Relaxed structures: CaMnS2O8

In CaMnS2O8, every S atom was replaced by Se or Te. Each began in the structure of CaMnS2O8, and the atoms and the lattice relaxed within its symmetry.

CaMnS2O8 (C2/m), spin-polarized, relaxed in optB88-vdW (VASP):
{"group": "C2/m", "cell": {"a": 8.076, "b": 5.337, "c": 7.13, "beta": 91.91}, "sites": [["Ca", "2a", 0, 0, 0], ["Mn", "2c", 0, 0, 0.5], ["O", "4i", 0.2226, 0.5, 0.0837], ["O", "4i", 0.2464, 0.5, 0.4304], ["O", "8j", 0.0273, 0.2702, 0.2665], ["S", "4i", 0.1358, 0.5, 0.2627]]}

CaMnS2O8 (C2/m), spin-polarized, relaxed in r2SCAN+rVV10 (our DFT code):
{"group": "C2/m", "cell": {"a": 8.011, "b": 5.295, "c": 7.141, "beta": 92.06}, "sites": [["Ca", "2a", 0, 0, 0], ["Mn", "2c", 0, 0, 0.5], ["O", "4i", 0.2202, 0.5, 0.0857], ["O", "4i", 0.2449, 0.5, 0.4298], ["O", "8j", 0.0252, 0.27, 0.2673], ["S", "4i", 0.1335, 0.5, 0.2634]]}

CaMnS2O8 (C2/m), spin-polarized, relaxed in SCAN+rVV10 (VASP):
{"group": "C2/m", "cell": {"a": 7.905, "b": 5.279, "c": 7.17, "beta": 92.25}, "sites": [["Ca", "2a", 0, 0, 0], ["Mn", "2c", 0, 0, 0.5], ["O", "4i", 0.2153, 0.5, 0.0879], ["O", "4i", 0.2413, 0.5, 0.4292], ["O", "8j", 0.02, 0.2699, 0.2681], ["S", "4i", 0.1286, 0.5, 0.2644]]}

CaMnS2O8 (C2/m), spin-polarized, relaxed in r2SCAN0 (our DFT code):
{"group": "C2/m", "cell": {"a": 8.104, "b": 5.274, "c": 7.18, "beta": 91.72}, "sites": [["Ca", "2a", 0, 0, 0], ["Mn", "2c", 0, 0, 0.5], ["O", "4i", 0.2246, 0.5, 0.0879], ["O", "4i", 0.2485, 0.5, 0.4252], ["O", "8j", 0.0328, 0.2714, 0.2672], ["S", "4i", 0.1386, 0.5, 0.2628]]}

CaMnS2O8 (C2/m), spin-polarized, relaxed in LDA+U (SIESTA):
{"group": "C2/m", "cell": {"a": 7.895, "b": 5.245, "c": 7.035, "beta": 91.82}, "sites": [["Ca", "2a", 0, 0, 0], ["Mn", "2c", 0, 0, 0.5], ["O", "4i", 0.2192, 0.5, 0.0813], ["O", "4i", 0.2417, 0.5, 0.4347], ["O", "8j", 0.0188, 0.2666, 0.267], ["S", "4i", 0.1303, 0.5, 0.2635]]}

CaMnSe2O8 (C2/m), spin-polarized, relaxed in PBEsol (our DFT code):
{"group": "C2/m", "cell": {"a": 8.418, "b": 5.587, "c": 7.151, "beta": 91.41}, "sites": [["Ca", "2a", 0, 0, 0], ["Mn", "2c", 0, 0, 0.5], ["O", "4i", 0.2315, 0.5, 0.0649], ["O", "4i", 0.2407, 0, 0.5481], ["O", "8j", 0.0257, 0.2542, 0.2703], ["Se", "4i", 0.1409, 0.5, 0.2657]]}

CaMnSe2O8 (C2/m), spin-polarized, relaxed in r2SCAN (our DFT code):
{"group": "C2/m", "cell": {"a": 8.389, "b": 5.598, "c": 7.195, "beta": 91.57}, "sites": [["Ca", "2a", 0, 0, 0], ["Mn", "2c", 0, 0, 0.5], ["O", "4i", 0.2299, 0.5, 0.068], ["O", "4i", 0.2456, 0, 0.5494], ["O", "8j", 0.0241, 0.2569, 0.2684], ["Se", "4i", 0.1384, 0.5, 0.2653]]}

CaMnSe2O8 (C2/m), spin-polarized, relaxed in r2SCAN+rVV10 (our DFT code):
{"group": "C2/m", "cell": {"a": 8.245, "b": 5.593, "c": 7.147, "beta": 91.84}, "sites": [["Ca", "2a", 0, 0, 0], ["Mn", "2c", 0, 0, 0.5], ["O", "4i", 0.225, 0.5, 0.0663], ["O", "4i", 0.25, 0, 0.5464], ["O", "8j", 0.0176, 0.2562, 0.2682], ["Se", "4i", 0.1332, 0.5, 0.2654]]}

CaMnSe2O8 (C2/m), spin-polarized, relaxed in SCAN+rVV10 (VASP):
{"group": "C2/m", "cell": {"a": 8.193, "b": 5.603, "c": 7.163, "beta": 91.96}, "sites": [["Ca", "2a", 0, 0, 0], ["Mn", "2c", 0, 0, 0.5], ["O", "4i", 0.2211, 0.5, 0.065], ["O", "4i", 0.249, 0.5, 0.4548], ["O", "8j", 0.0141, 0.2542, 0.2695], ["Se", "4i", 0.1302, 0.5, 0.2659]]}

CaMnSe2O8 (C2/m), spin-polarized, relaxed in r2SCAN0 (our DFT code):
{"group": "C2/m", "cell": {"a": 8.377, "b": 5.567, "c": 7.191, "beta": 91.48}, "sites": [["Ca", "2a", 0, 0, 0], ["Mn", "2c", 0, 0, 0.5], ["O", "4i", 0.2317, 0.5, 0.0713], ["O", "4i", 0.2469, 0, 0.5516], ["O", "8j", 0.0262, 0.2592, 0.2672], ["Se", "4i", 0.1391, 0.5, 0.265]]}

CaMnSe2O8 (C2/m), spin-polarized, relaxed in LDA+U (SIESTA):
{"group": "C2/m", "cell": {"a": 7.98, "b": 5.578, "c": 7.102, "beta": 92.21}, "sites": [["Ca", "2a", 0, 0, 0], ["Mn", "2c", 0, 0, 0.5], ["O", "4i", 0.2165, 0.5, 0.0572], ["O", "4i", 0.2432, 0.5, 0.4646], ["O", "8j", 0.0032, 0.247, 0.268], ["Se", "4i", 0.1246, 0.5, 0.2655]]}

CaMnTe2O8 (C2/m), spin-polarized, relaxed in PBEsol (our DFT code) (doubtful: the cells may differ in a second way, such as a distortion that only some of them made, so their differences needn't come from the stated change):
{"group": "C2/m", "cell": {"a": 8.127, "b": 6.15, "c": 6.744, "beta": 93.65}, "sites": [["Ca", "2a", 0, 0, 0], ["Mn", "2c", 0, 0, 0.5], ["O", "4i", 0.2122, 0.5, 0.9265], ["O", "4i", 0.2296, 0, 0.5076], ["O", "8j", 0.0142, 0.2087, 0.7086], ["Te", "4i", 0.1081, 0.5, 0.6798]]}

CaMnTe2O8 (C2/m), spin-polarized, relaxed in r2SCAN (our DFT code) (doubtful: the cells may differ in a second way, such as a distortion that only some of them made, so their differences needn't come from the stated change):
{"group": "C2/m", "cell": {"a": 8.114, "b": 6.177, "c": 6.745, "beta": 93.48}, "sites": [["Ca", "2a", 0, 0, 0], ["Mn", "2c", 0, 0, 0.5], ["O", "4i", 0.2085, 0.5, 0.9262], ["O", "4i", 0.2305, 0, 0.5016], ["O", "8j", 0.0171, 0.2091, 0.7086], ["Te", "4i", 0.1053, 0.5, 0.6805]]}

CaMnTe2O8 (C2/m), spin-polarized, relaxed in optB88-vdW (VASP) (doubtful: the cells may differ in a second way, such as a distortion that only some of them made, so their differences needn't come from the stated change):
{"group": "C2/m", "cell": {"a": 8.033, "b": 6.282, "c": 6.709, "beta": 92.11}, "sites": [["Ca", "2a", 0, 0, 0], ["Mn", "2c", 0, 0, 0.5], ["O", "4i", 0.202, 0.5, 0.9417], ["O", "4i", 0.2342, 0, 0.5038], ["O", "8j", 0.0112, 0.2067, 0.7123], ["Te", "4i", 0.0999, 0.5, 0.6914]]}

CaMnTe2O8 (C2/m), spin-polarized, relaxed in r2SCAN+rVV10 (our DFT code) (doubtful: the cells may differ in a second way, such as a distortion that only some of them made, so their differences needn't come from the stated change):
{"group": "C2/m", "cell": {"a": 8.032, "b": 6.178, "c": 6.681, "beta": 92.9}, "sites": [["Ca", "2a", 0, 0, 0], ["Mn", "2c", 0, 0, 0.5], ["O", "4i", 0.2045, 0.5, 0.9312], ["O", "4i", 0.232, 0, 0.5026], ["O", "8j", 0.0143, 0.2087, 0.7098], ["Te", "4i", 0.1021, 0.5, 0.6833]]}

CaMnTe2O8 (C2/m), spin-polarized, relaxed in SCAN+rVV10 (VASP) (doubtful: the cells may differ in a second way, such as a distortion that only some of them made, so their differences needn't come from the stated change):
{"group": "C2/m", "cell": {"a": 8.018, "b": 6.196, "c": 6.707, "beta": 92.57}, "sites": [["Ca", "2a", 0, 0, 0], ["Mn", "2c", 0, 0, 0.5], ["O", "4i", 0.2028, 0.5, 0.9322], ["O", "4i", 0.232, 0, 0.502], ["O", "8j", 0.0143, 0.2074, 0.7091], ["Te", "4i", 0.1009, 0.5, 0.6844]]}

CaMnTe2O8 (C2/m), spin-polarized, relaxed in r2SCAN0 (our DFT code) (doubtful: the cells may differ in a second way, such as a distortion that only some of them made, so their differences needn't come from the stated change):
{"group": "C2/m", "cell": {"a": 8.076, "b": 6.115, "c": 6.713, "beta": 93.76}, "sites": [["Ca", "2a", 0, 0, 0], ["Mn", "2c", 0, 0, 0.5], ["O", "4i", 0.2089, 0.5, 0.9207], ["O", "4i", 0.2292, 0, 0.4993], ["O", "8j", 0.0186, 0.2103, 0.7063], ["Te", "4i", 0.1052, 0.5, 0.6766]]}

CaMnSe2O8 (C2/m), held on the lattice of CaMnS2O8, spin-polarized, relaxed in HSE06 (our DFT code):
{"group": "C2/m", "cell": {"a": 8.234, "b": 5.302, "c": 7.248, "beta": 91.59}, "sites": [["Ca", "2a", 0, 0, 0], ["Mn", "2c", 0, 0, 0.5], ["O", "4i", 0.2247, 0.5, 0.0681], ["O", "4i", 0.2479, 0.5, 0.449], ["O", "8j", 0.017, 0.2508, 0.2663], ["Se", "4i", 0.135, 0.5, 0.264]]}

CaMnSe2O8 (C2/m), held on the lattice of CaMnS2O8, spin-polarized, relaxed in PBEsol (our DFT code):
{"group": "C2/m", "cell": {"a": 8.15, "b": 5.294, "c": 7.158, "beta": 91.89}, "sites": [["Ca", "2a", 0, 0, 0], ["Mn", "2c", 0, 0, 0.5], ["O", "4i", 0.2204, 0.5, 0.0616], ["O", "4i", 0.2495, 0, 0.5458], ["O", "8j", 0.0113, 0.2468, 0.269], ["Se", "4i", 0.1327, 0.5, 0.2648]]}

CaMnSe2O8 (C2/m), held on the lattice of CaMnS2O8, spin-polarized, relaxed in r2SCAN (our DFT code):
{"group": "C2/m", "cell": {"a": 8.121, "b": 5.303, "c": 7.188, "beta": 91.87}, "sites": [["Ca", "2a", 0, 0, 0], ["Mn", "2c", 0, 0, 0.5], ["O", "4i", 0.2185, 0.5, 0.0641], ["O", "4i", 0.2452, 0.5, 0.4528], ["O", "8j", 0.0095, 0.2492, 0.2675], ["Se", "4i", 0.1299, 0.5, 0.2644]]}

CaMnSe2O8 (C2/m), held on the lattice of CaMnS2O8, spin-polarized, relaxed in r2SCAN+rVV10 (our DFT code):
{"group": "C2/m", "cell": {"a": 8.011, "b": 5.295, "c": 7.14, "beta": 92.05}, "sites": [["Ca", "2a", 0, 0, 0], ["Mn", "2c", 0, 0, 0.5], ["O", "4i", 0.2143, 0.5, 0.0622], ["O", "4i", 0.2413, 0.5, 0.4555], ["O", "8j", 0.0038, 0.2488, 0.2673], ["Se", "4i", 0.1256, 0.5, 0.2644]]}

CaMnSe2O8 (C2/m), held on the lattice of CaMnS2O8, spin-polarized, relaxed in SCAN+rVV10 (VASP):
{"group": "C2/m", "cell": {"a": 7.905, "b": 5.277, "c": 7.175, "beta": 92.22}, "sites": [["Ca", "2a", 0, 0, 0], ["Mn", "2c", 0, 0, 0.5], ["O", "4i", 0.209, 0.5, 0.0605], ["O", "4i", 0.2388, 0.5, 0.4567], ["O", "8j", 0.0019, 0.2463, 0.732], ["Se", "4i", 0.1215, 0.5, 0.2645]]}

CaMnSe2O8 (C2/m), held on the lattice of CaMnS2O8, spin-polarized, relaxed in r2SCAN0 (our DFT code):
{"group": "C2/m", "cell": {"a": 8.103, "b": 5.275, "c": 7.178, "beta": 91.72}, "sites": [["Ca", "2a", 0, 0, 0], ["Mn", "2c", 0, 0, 0.5], ["O", "4i", 0.2204, 0.5, 0.0674], ["O", "4i", 0.2436, 0.5, 0.4508], ["O", "8j", 0.0117, 0.251, 0.2663], ["Se", "4i", 0.1303, 0.5, 0.2642]]}
